Relaxed point defects in Zr4SnGe3Ni4 (P-43m)

Each is one defect in a periodic cell, named by the atoms that it adds and removes. Nearby atoms may have rearranged, and its site needn't be the most stable one. Unless it was free, the lattice is the bulk crystal's, which may come from another functional.

One Zr vacancy (Ge27Ni36Sn9Zr35, charge -4), relaxed in r2SCAN+rVV10:
107
Lattice="0 -5.9076 -11.8151 -11.8151 0 5.9076 -5.9076 11.8151 0" pbc="T T T"
Ni -4.459 1.456 -10.373
Ni -7.365 4.438 -10.377
Ge -5.891 -5.905 -8.863
Zr -5.841 -2.954 -8.86
Sn -2.736 -2.952 -8.86
Zr -8.851 0.002 -8.863
Ge -5.885 0.005 -8.864
Zr -2.928 -0.013 -8.871
Sn -8.858 2.959 -8.866
Zr -5.904 2.973 -8.866
Zr -8.838 5.925 -8.853
Ge -5.908 5.994 -8.863
Ni -7.338 -4.461 -7.368
Ni -4.438 -1.457 -7.364
Ni -10.348 -1.445 -7.374
Ni -7.35 1.452 -7.362
Ni -10.367 4.45 -7.358
Ni -4.452 4.44 -7.353
Ni -7.385 7.293 -7.297
Zr -8.879 -2.968 -5.893
Ge -5.907 -2.955 -5.909
Zr -2.94 -2.967 -5.923
Zr -11.8 -0.006 -5.902
Ge -8.853 0.002 -5.909
Zr -5.909 -0.011 -5.908
Ge -2.957 0.001 -5.907
Ge -11.81 2.95 -5.907
Zr -14.77 2.955 -5.913
Zr -8.858 2.957 -5.909
Ge -5.904 2.956 -5.909
Zr -2.956 2.953 -5.898
Ge -14.766 5.901 -5.917
Zr -11.816 5.906 -5.908
Ge -8.862 5.904 -5.904
Zr -5.9 5.915 -5.913
Ge -11.81 -2.953 -5.825
Ni -10.338 -4.522 -4.52
Ni -7.378 -1.458 -4.453
Ni -13.285 -1.39 -4.516
Ni -4.468 1.449 -4.451
Ni -10.355 1.466 -4.461
Ni -13.261 4.447 -4.463
Ni -1.466 -1.45 -4.441
Ni -7.358 4.45 -4.448
Ni -10.386 7.352 -4.448
Sn -9.075 -2.955 -2.955
Zr -5.978 -2.958 -2.955
Ge -11.813 -0.079 -2.953
Ge -5.926 -0.004 -2.953
Zr -2.966 -0.004 -2.951
Zr -11.816 2.937 -2.95
Sn -8.858 2.948 -2.951
Sn -14.766 2.954 -2.954
Zr -14.795 5.921 -2.965
Ge -11.83 5.902 -2.954
Zr -8.87 5.905 -2.958
Ge -5.906 5.908 -2.957
Sn -8.892 8.859 -2.96
Zr -5.921 8.861 -2.97
Zr -8.887 -0.019 -2.941
Zr -5.909 2.953 -2.949
Sn -2.949 2.953 -2.948
Ni -4.482 -1.458 -1.454
Ni -1.458 1.444 -1.465
Ni -4.458 4.458 -1.454
Ni -13.289 7.36 -1.455
Ni -7.368 7.353 -1.454
Ni -10.345 -1.39 -1.389
Ni -13.27 1.466 -1.442
Ni -7.354 1.456 -1.441
Ni -10.364 4.455 -1.445
Ge -11.82 -2.954 -0.084
Zr -11.828 -0.006 -0.001
Ge -8.862 0.004 0.006
Zr -5.906 0.006 0.007
Ge -2.957 -0.001 -0.003
Zr -0.01 0.007 0.003
Ge -11.811 2.952 0.01
Zr -8.859 2.951 0.01
Ge -5.89 2.957 0.004
Zr -2.929 2.962 0.021
Ge -14.769 5.908 0.003
Zr -11.826 5.911 -0.004
Ge -8.858 5.906 -0.002
Zr -5.9 5.912 -0.003
Zr -14.8 8.87 -0.016
Ge -11.834 8.863 -0.004
Zr -8.872 8.862 -0.009
Ge -5.91 8.866 -0.011
Ni -10.365 7.356 1.446
Ni -10.358 1.456 1.463
Ni -4.437 1.455 1.457
Ni -13.258 4.456 1.458
Ni -7.34 4.456 1.45
Ni -16.271 7.351 1.469
Ni -13.26 10.367 1.455
Sn -14.77 8.863 2.946
Ge -11.82 0 2.953
Zr -8.861 0.001 2.956
Zr -11.804 2.951 2.975
Sn -8.829 2.957 2.959
Zr -14.765 5.907 2.958
Ge -11.805 5.907 2.955
Zr -11.815 8.862 2.953
Ni -13.262 7.364 4.448
Ni -16.275 10.356 4.446
Ge -14.76 5.914 5.902

Ni in place of one Ge atom (Ge26Ni37Sn9Zr36, charge -4), loosely relaxed in r2SCAN+rVV10:
108
Lattice="0 -5.9076 -11.8151 -11.8151 0 5.9076 -5.9076 11.8151 0" pbc="T T T"
Ni -4.459 1.471 -10.373
Ni -7.355 4.457 -10.367
Ge -5.898 -5.889 -8.864
Zr -5.876 -2.918 -8.894
Sn -2.953 -2.941 -8.865
Zr -8.867 0.001 -8.855
Ge -5.903 0.024 -8.87
Zr -2.959 0.021 -8.867
Sn -8.861 2.96 -8.862
Zr -5.898 2.979 -8.885
Zr -8.868 5.907 -8.862
Ge -5.919 5.93 -8.862
Ni -7.259 -4.378 -7.439
Ni -10.364 -1.461 -7.355
Ni -4.449 -1.425 -7.362
Ni -7.356 1.453 -7.363
Ni -10.373 4.451 -7.359
Ni -4.464 4.456 -7.371
Ni -7.387 7.358 -7.342
Zr -8.863 -3.121 -5.905
Ge -5.908 -2.955 -5.928
Zr -2.984 -2.959 -5.907
Ge -0.011 -2.957 -5.907
Ge -11.814 -2.945 -5.885
Ge -8.855 -0.053 -5.902
Zr -11.812 0.005 -5.911
Zr -5.915 -0.004 -5.905
Ge -2.953 0.008 -5.907
Ge -14.767 0.06 -5.917
Ge -11.808 2.948 -5.887
Zr -8.874 2.942 -5.909
Ge -5.909 2.951 -5.918
Zr -2.958 2.962 -5.911
Zr -14.77 3.121 -5.91
Zr -17.593 5.909 -5.905
Ni -14.768 5.906 -5.905
Zr -11.951 5.903 -5.91
Ge -8.91 5.902 -5.909
Zr -5.923 5.899 -5.924
Ni -7.353 -1.468 -4.455
Ni -1.476 -1.457 -4.468
Ni -13.279 -1.423 -4.457
Ni -4.458 1.451 -4.454
Ni -7.361 4.443 -4.459
Ni -10.385 7.352 -4.457
Ni -10.464 -4.376 -4.377
Ni -10.34 1.425 -4.449
Ni -13.168 4.376 -4.379
Zr -14.776 5.908 -3.117
Ge -5.902 -0.009 -2.951
Zr -5.902 2.949 -2.956
Sn -14.753 2.959 -2.952
Sn -2.938 2.954 -2.957
Zr -8.884 5.898 -2.962
Ge -5.912 5.895 -2.967
Zr -11.834 8.838 -2.966
Zr -5.945 8.827 -2.984
Sn -8.883 8.852 -2.958
Sn -8.878 -2.954 -2.948
Zr -11.848 -2.92 -2.919
Ge -11.809 0.003 -2.943
Zr -8.85 -0.014 -2.936
Zr -2.948 -0.002 -2.946
Zr -11.781 2.923 -2.921
Sn -8.847 2.943 -2.946
Ge -11.813 5.886 -2.949
Ni -4.461 -1.458 -1.452
Ni -4.453 4.461 -1.462
Ni -7.382 7.337 -1.459
Ni -13.267 7.353 -1.461
Ni -10.362 -1.439 -1.425
Ni -13.262 1.441 -1.428
Ni -7.344 1.446 -1.443
Ni -1.441 1.452 -1.449
Ni -10.349 4.448 -1.427
Ge -14.773 5.907 -0.054
Zr -11.811 0.002 0.026
Zr -5.9 -0.005 0.012
Ge -2.907 0.007 -0.005
Zr -8.856 2.942 0.015
Ge -11.807 2.952 0.022
Ge -5.893 2.961 -0.014
Zr -2.938 2.97 -0.008
Zr -11.823 5.911 -0.004
Ge -8.86 5.908 0
Zr -5.899 5.925 -0.007
Zr -14.763 8.857 0.002
Ge -11.814 8.861 0.001
Zr -8.86 8.865 0.001
Ge -5.913 8.866 -0.025
Ge -8.852 -0.001 0.058
Ni -4.436 1.457 1.43
Ni -7.354 4.477 1.436
Ni -16.278 7.337 1.429
Ni -10.362 1.45 1.475
Ni -13.258 4.453 1.452
Ni -10.37 7.362 1.455
Ni -13.258 10.362 1.464
Zr -14.764 5.914 2.943
Sn -14.786 8.859 2.946
Ge -11.819 -0.017 2.956
Zr -11.802 2.938 2.98
Sn -8.844 2.959 2.956
Ge -11.812 5.91 2.955
Zr -11.828 8.878 2.974
Zr -8.858 -0.001 3.121
Ni -16.371 10.285 4.376
Ni -13.264 7.369 4.453

Ni in place of one Zr atom (Ge27Ni37Sn9Zr35, charge -4), loosely relaxed in r2SCAN+rVV10:
108
Lattice="0 -5.9076 -11.8151 -11.8151 0 5.9076 -5.9076 11.8151 0" pbc="T T T"
Ni -4.457 1.446 -10.378
Ni -7.368 4.4 -10.395
Ni -0.657 -3.796 -9.689
Zr -5.87 -2.962 -8.866
Ge -5.895 0.001 -8.866
Zr -2.933 -0.001 -8.868
Sn -8.864 2.956 -8.874
Zr -5.909 2.962 -8.875
Zr -8.819 5.939 -8.892
Ge -5.901 5.904 -8.873
Sn -2.864 -2.937 -8.844
Ni -7.341 -4.474 -7.372
Ni -10.349 -1.444 -7.369
Ni -4.457 -1.446 -7.35
Ni -7.357 1.448 -7.365
Ni -4.453 4.443 -7.35
Ni -10.361 4.453 -7.37
Ni -7.382 7.317 -7.317
Ge -11.804 -2.966 -5.904
Zr -8.861 -2.977 -5.911
Ge -5.908 -2.962 -5.91
Zr -2.943 -2.971 -5.908
Zr -11.814 -0.014 -5.892
Ge -8.861 0.001 -5.91
Zr -5.919 -0.011 -5.908
Ge -2.961 -0.002 -5.909
Zr -14.775 2.945 -5.914
Ge -11.81 2.945 -5.917
Zr -8.86 2.957 -5.916
Ge -5.909 2.955 -5.911
Zr -2.963 2.951 -5.903
Ge -14.766 5.885 -5.928
Zr -11.815 5.899 -5.919
Ge -8.858 5.907 -5.931
Zr -5.912 5.921 -5.917
Ni -10.28 -4.538 -4.537
Ni -7.383 -1.463 -4.455
Ni -13.28 -1.41 -4.487
Ni -4.474 1.445 -4.457
Ni -10.362 1.461 -4.469
Ni -13.255 4.436 -4.474
Ni -7.362 4.448 -4.454
Ni -10.384 7.34 -4.456
Ni -1.468 -1.457 -4.445
Sn -9.076 -2.96 -2.957
Zr -5.979 -2.967 -2.959
Ge -5.933 -0.009 -2.956
Zr -2.973 -0.015 -2.96
Zr -11.816 2.928 -2.954
Sn -8.866 2.939 -2.959
Sn -14.767 2.953 -2.955
Zr -14.775 5.901 -2.973
Ge -11.827 5.893 -2.962
Zr -8.873 5.898 -2.966
Ge -5.91 5.899 -2.958
Sn -8.897 8.851 -2.963
Zr -5.925 8.854 -2.974
Ge -11.818 -0.079 -2.948
Zr -8.897 -0.018 -2.944
Zr -5.909 2.948 -2.949
Sn -2.956 2.945 -2.947
Ni -4.491 -1.468 -1.46
Ni -1.464 1.422 -1.497
Ni -7.372 7.34 -1.461
Ni -13.293 7.353 -1.457
Ni -10.354 -1.402 -1.398
Ni -13.273 1.465 -1.442
Ni -7.361 1.451 -1.449
Ni -10.369 4.449 -1.45
Ni -4.455 4.447 -1.447
Ge -11.823 -2.954 -0.081
Zr -11.83 -0.015 -0.007
Ge -8.867 -0.005 -0.001
Zr -5.918 -0.004 -0.002
Ge -2.971 -0.02 -0.023
Zr -0.023 0.009 0.009
Ge -11.814 2.946 0.007
Zr -8.862 2.943 0
Zr -2.911 2.924 0.035
Ge -5.893 2.951 -0.001
Ge -14.777 5.903 0.004
Zr -11.834 5.903 -0.008
Ge -8.865 5.897 -0.007
Zr -5.903 5.902 -0.005
Ge -2.944 5.886 0.001
Zr -8.879 8.848 -0.014
Zr -14.81 8.862 -0.013
Ge -11.839 8.854 -0.008
Ge -5.911 8.852 -0.022
Ni -4.475 1.443 1.443
Ni -7.352 4.454 1.445
Ni -10.375 7.345 1.442
Ni -13.267 10.357 1.45
Ni -10.359 1.448 1.455
Ni -13.264 4.45 1.455
Ni -16.278 7.343 1.467
Ge -11.819 -0.012 2.948
Sn -14.776 8.854 2.941
Ge -11.799 11.809 2.943
Zr -8.863 -0.007 2.951
Zr -11.812 2.94 2.972
Sn -8.838 2.952 2.957
Zr -14.77 5.898 2.958
Ge -11.813 5.901 2.954
Zr -8.859 5.907 2.952
Zr -11.818 8.856 2.951
Ni -16.276 10.349 4.443
Ni -13.268 7.353 4.452

Ge in place of one Zr atom (Ge28Ni36Sn9Zr35, charge -2), relaxed in r2SCAN+rVV10:
108
Lattice="0 -5.9076 -11.8151 -11.8151 0 5.9076 -5.9076 11.8151 0" pbc="T T T"
Zr -0.003 -5.897 -11.806
Ni -4.451 1.445 -10.368
Ni -7.361 4.441 -10.371
Ge -5.903 -5.906 -8.862
Zr -5.898 -2.956 -8.856
Sn -2.908 -2.954 -8.86
Ge -5.897 -0.003 -8.861
Zr -2.939 -0.002 -8.86
Zr -5.905 2.943 -8.861
Sn -8.86 2.957 -8.862
Zr -8.851 5.915 -8.862
Ge -5.907 5.91 -8.862
Ni -7.356 -4.461 -7.357
Ni -10.358 -1.446 -7.374
Ni -4.458 -1.45 -7.355
Ni -7.358 1.449 -7.357
Ni -4.455 4.443 -7.352
Ni -10.365 4.46 -7.359
Ni -7.348 7.35 -7.355
Ge -11.811 -2.954 -5.907
Zr -8.872 -2.957 -5.903
Ge -5.906 -2.951 -5.907
Zr -2.946 -2.956 -5.91
Ge -14.75 -0.008 -5.896
Zr -11.809 -0.008 -5.896
Ge -8.859 0.002 -5.909
Zr -5.907 0 -5.906
Ge -2.951 0.002 -5.907
Zr -14.767 2.954 -5.903
Ge -11.809 2.959 -5.905
Zr -8.86 2.961 -5.908
Ge -5.906 2.956 -5.905
Zr -2.956 2.955 -5.905
Ge -14.778 5.916 -5.899
Zr -11.815 5.913 -5.907
Ge -8.849 5.918 -5.917
Zr -5.903 5.919 -5.914
Ni -10.371 -4.461 -4.455
Ni -13.252 -1.45 -4.455
Ni -7.355 -1.449 -4.459
Ni -10.357 1.467 -4.465
Ni -4.458 1.451 -4.453
Ni -13.265 4.462 -4.459
Ni -7.352 4.458 -4.455
Ni -10.366 7.357 -4.456
Ni -1.455 -1.447 -4.441
Ge -11.813 -2.961 -2.952
Sn -8.901 -2.952 -2.954
Zr -5.916 -2.955 -2.955
Ge -11.811 0.002 -2.953
Zr -8.875 -0.002 -2.951
Ge -5.911 -0.002 -2.955
Zr -2.957 -0.001 -2.951
Sn -14.764 2.956 -2.951
Zr -11.814 2.968 -2.953
Sn -8.86 2.955 -2.956
Zr -14.781 5.911 -2.953
Ge -11.816 5.912 -2.954
Zr -8.861 5.909 -2.957
Ge -5.903 5.908 -2.954
Sn -8.863 8.861 -2.955
Zr -5.905 2.954 -2.948
Sn -2.949 2.953 -2.949
Zr -5.908 8.862 -2.938
Ni -1.454 1.444 -1.461
Ni -10.372 -1.45 -1.45
Ni -4.462 -1.454 -1.449
Ni -7.357 1.449 -1.448
Ni -13.267 1.467 -1.442
Ni -10.361 4.462 -1.448
Ni -4.452 4.458 -1.446
Ni -13.266 7.356 -1.446
Ni -7.36 7.351 -1.447
Ge -11.815 -2.95 -0.001
Zr -11.82 -0.009 -0.008
Ge -8.872 -0.009 -0.009
Zr -5.913 -0.002 -0.001
Ge -2.954 -0.001 -0.002
Zr -8.863 2.949 -0.001
Ge -11.812 2.955 -0.003
Ge -5.9 2.954 0.003
Zr -2.944 2.953 0.01
Ge -14.768 5.909 0.004
Zr -11.818 5.91 0.001
Ge -8.858 5.907 -0.001
Zr -5.902 5.906 0.003
Zr -14.783 8.861 -0.002
Ge -11.819 8.862 -0.001
Zr -8.866 8.859 0
Ge -5.905 8.862 0
Ni -10.359 1.447 1.447
Ni -4.463 1.446 1.449
Ni -7.353 4.456 1.448
Ni -13.265 4.458 1.451
Ni -16.269 7.352 1.471
Ni -10.365 7.358 1.451
Ni -13.268 10.366 1.451
Zr -11.812 2.951 2.943
Ge -11.814 0.001 2.954
Zr -8.866 -0.001 2.956
Sn -8.853 2.955 2.955
Zr -14.764 5.906 2.963
Ge -11.809 5.907 2.955
Zr -8.858 5.909 2.952
Sn -14.769 8.863 2.955
Zr -11.816 8.863 2.957
Ni -13.262 7.357 4.461
Ni -16.269 10.365 4.463

Ni in place of one Sn atom (Ge27Ni37Sn8Zr36, charge -3, atomic moments summing to 0.9 μB), relaxed in r2SCAN+rVV10:
108
Lattice="0 -5.9076 -11.8151 -11.8151 0 5.9076 -5.9076 11.8151 0" pbc="T T T"
Ni -4.454 1.46 -10.375
Ni -7.371 4.446 -10.373
Ge -5.904 -5.905 -8.862
Sn -2.893 -2.943 -8.863
Ge -5.896 0.008 -8.866
Zr -2.945 0.023 -8.869
Sn -8.864 2.957 -8.861
Zr -5.903 2.966 -8.864
Zr -8.858 5.914 -8.857
Ge -5.911 5.914 -8.873
Zr -5.889 -2.957 -8.848
Zr -8.86 -0.004 -8.847
Ni -4.44 -1.444 -7.369
Ni -7.353 1.463 -7.365
Ni -10.369 4.46 -7.356
Ni -4.46 4.472 -7.359
Ni -7.347 7.359 -7.359
Ni -7.353 -4.455 -7.336
Ni -10.363 -1.447 -7.334
Ge -11.817 -2.957 -5.902
Zr -2.959 -2.958 -5.909
Ge -5.902 -2.949 -5.901
Ge -0.005 -2.944 -5.913
Zr -11.806 -0.004 -5.895
Ge -8.848 0.004 -5.902
Zr -5.893 0.015 -5.917
Ge -2.952 0.012 -5.912
Zr -14.768 2.965 -5.932
Ge -11.814 2.958 -5.909
Zr -8.867 2.953 -5.901
Ge -5.905 2.967 -5.91
Ge -14.773 5.913 -5.912
Zr -11.825 5.919 -5.896
Ge -8.86 5.91 -5.908
Zr -5.901 5.922 -5.922
Zr -8.875 -2.934 -5.731
Ni -10.399 -4.495 -4.48
Ni -1.47 -1.451 -4.451
Ni -13.251 -1.443 -4.458
Ni -7.313 -1.419 -4.478
Ni -10.363 1.438 -4.458
Ni -4.451 1.465 -4.46
Ni -13.267 4.471 -4.467
Ni -7.359 4.452 -4.457
Ni -10.374 7.349 -4.458
Ni -8.841 -2.972 -2.961
Zr -11.651 -2.949 -2.956
Zr -8.866 -0.166 -2.959
Ge -5.909 0.001 -2.958
Zr -2.97 -0.002 -2.951
Sn -14.768 3.015 -2.968
Zr -11.814 2.959 -2.96
Sn -2.952 2.959 -2.954
Zr -8.871 5.888 -2.956
Ge -5.91 5.905 -2.963
Sn -8.915 8.853 -2.955
Zr -5.929 8.855 -2.965
Zr -6.041 -2.945 -2.942
Ge -11.813 0.01 -2.947
Sn -8.858 2.892 -2.943
Zr -5.912 2.949 -2.948
Ge -11.811 5.904 -2.949
Zr -14.783 6.055 -2.944
Ni -1.463 1.447 -1.454
Ni -13.275 1.472 -1.451
Ni -7.366 7.347 -1.454
Ni -10.406 -1.408 -1.425
Ni -4.469 -1.45 -1.444
Ni -7.357 1.432 -1.444
Ni -10.348 4.435 -1.442
Ni -4.459 4.461 -1.447
Ni -13.23 7.323 -1.438
Zr -14.777 8.86 -0.187
Zr -11.83 0.016 0.011
Ge -8.867 -0.001 0.002
Zr -5.918 -0.01 -0.005
Ge -2.961 -0.002 0
Zr -8.853 2.941 0.026
Ge -5.903 2.949 0.006
Zr -14.772 2.972 -0.006
Ge -11.808 2.956 0.009
Zr -2.951 2.958 0.006
Ge -14.759 5.917 -0.004
Zr -11.802 5.895 0.006
Ge -8.852 5.897 0.007
Zr -5.907 5.908 0.001
Ge -11.817 8.855 -0.001
Zr -8.876 8.855 -0.005
Ge -5.911 8.857 -0.013
Zr -5.919 11.802 -0.011
Ni -16.279 7.358 1.429
Ni -13.268 10.363 1.43
Ni -10.363 1.457 1.472
Ni -4.452 1.451 1.454
Ni -13.259 4.454 1.463
Ni -7.347 4.453 1.464
Ni -10.359 7.35 1.462
Zr -14.775 5.915 2.947
Sn -14.778 8.864 2.881
Ge -11.821 -0.001 2.951
Zr -8.854 0.001 2.958
Zr -11.81 2.957 2.972
Sn -8.849 2.955 3.024
Ge -11.812 5.909 2.962
Zr -11.823 8.866 2.95
Ni -13.267 7.36 4.449
Ni -16.278 10.353 4.436
Ge -14.761 5.914 5.902
